Relaxed structures: BaSr2RhO5

In BaSr2RhO5, every Ba atom was replaced by Ca, Cd, Pb or Ra. Each began in the structure of BaSr2RhO5, and the atoms and the lattice relaxed within its symmetry.

BaSr2RhO5 (Immm), relaxed in r2SCAN (VASP):
{"group": "Immm", "cell": {"a": 3.819, "b": 6.004, "c": 11.865}, "sites": [["Ba", "2a", 0, 0, 0], ["O", "2d", 0, 0.5, 0], ["O", "8l", 0, 0.236, 0.373], ["Rh", "2c", 0, 0, 0.5], ["Sr", "4j", 0, 0.5, 0.2132]]}

BaSr2RhO5 (Immm), relaxed in PBEsol (VASP):
{"group": "Immm", "cell": {"a": 3.795, "b": 5.94, "c": 11.778}, "sites": [["Ba", "2a", 0, 0, 0], ["O", "2d", 0, 0.5, 0], ["O", "8l", 0, 0.2368, 0.3731], ["Rh", "2c", 0, 0, 0.5], ["Sr", "4j", 0, 0.5, 0.2134]]}

BaSr2RhO5 (Immm), relaxed in LDA (SIESTA):
{"group": "Immm", "cell": {"a": 3.79, "b": 5.86, "c": 11.671}, "sites": [["Ba", "2a", 0, 0, 0], ["O", "2d", 0, 0.5, 0], ["O", "8l", 0, 0.2369, 0.3728], ["Rh", "2c", 0, 0, 0.5], ["Sr", "4j", 0, 0.5, 0.2134]]}

CaSr2RhO5 (Immm), relaxed in PBEsol (VASP):
{"group": "Immm", "cell": {"a": 3.701, "b": 5.798, "c": 11.729}, "sites": [["Ca", "2a", 0, 0, 0], ["O", "2d", 0, 0.5, 0], ["O", "8l", 0, 0.2499, 0.3779], ["Rh", "2c", 0, 0, 0.5], ["Sr", "4j", 0, 0.5, 0.2127]]}

CdSr2RhO5 (Immm), relaxed in PBEsol (VASP):
{"group": "Immm", "cell": {"a": 3.702, "b": 5.915, "c": 11.497}, "sites": [["Cd", "2a", 0, 0, 0], ["O", "2d", 0, 0.5, 0], ["O", "8l", 0, 0.2452, 0.3785], ["Rh", "2c", 0, 0, 0.5], ["Sr", "4j", 0, 0.5, 0.2156]]}

PbSr2RhO5 (Immm), relaxed in PBEsol (VASP):
{"group": "Immm", "cell": {"a": 3.761, "b": 5.948, "c": 11.609}, "sites": [["O", "2d", 0, 0.5, 0], ["O", "8l", 0, 0.2391, 0.3753], ["Pb", "2a", 0, 0, 0], ["Rh", "2c", 0, 0, 0.5], ["Sr", "4j", 0, 0.5, 0.215]]}

PbSr2RhO5 (Immm), relaxed in LDA (SIESTA):
{"group": "Immm", "cell": {"a": 3.757, "b": 5.87, "c": 11.52}, "sites": [["O", "2d", 0, 0.5, 0], ["O", "8l", 0, 0.2392, 0.375], ["Pb", "2a", 0, 0, 0], ["Rh", "2c", 0, 0, 0.5], ["Sr", "4j", 0, 0.5, 0.2149]]}

RaSr2RhO5 (Immm), relaxed in PBEsol (VASP):
{"group": "Immm", "cell": {"a": 3.828, "b": 6.013, "c": 11.77}, "sites": [["O", "2d", 0, 0.5, 0], ["O", "8l", 0, 0.2321, 0.3716], ["Ra", "2a", 0, 0, 0], ["Rh", "2c", 0, 0, 0.5], ["Sr", "4j", 0, 0.5, 0.2136]]}

RaSr2RhO5 (Immm), held on the lattice of BaSr2RhO5, relaxed in r2SCAN (VASP):
{"group": "Immm", "cell": {"a": 3.819, "b": 6.003, "c": 11.866}, "sites": [["O", "2d", 0, 0.5, 0], ["O", "8l", 0, 0.2326, 0.3714], ["Ra", "2a", 0, 0, 0], ["Rh", "2c", 0, 0, 0.5], ["Sr", "4j", 0, 0.5, 0.2135]]}

RaSr2RhO5 (Immm), held on the lattice of BaSr2RhO5, relaxed in PBEsol (VASP):
{"group": "Immm", "cell": {"a": 3.795, "b": 5.94, "c": 11.778}, "sites": [["O", "2d", 0, 0.5, 0], ["O", "8l", 0, 0.2333, 0.3715], ["Ra", "2a", 0, 0, 0], ["Rh", "2c", 0, 0, 0.5], ["Sr", "4j", 0, 0.5, 0.2138]]}
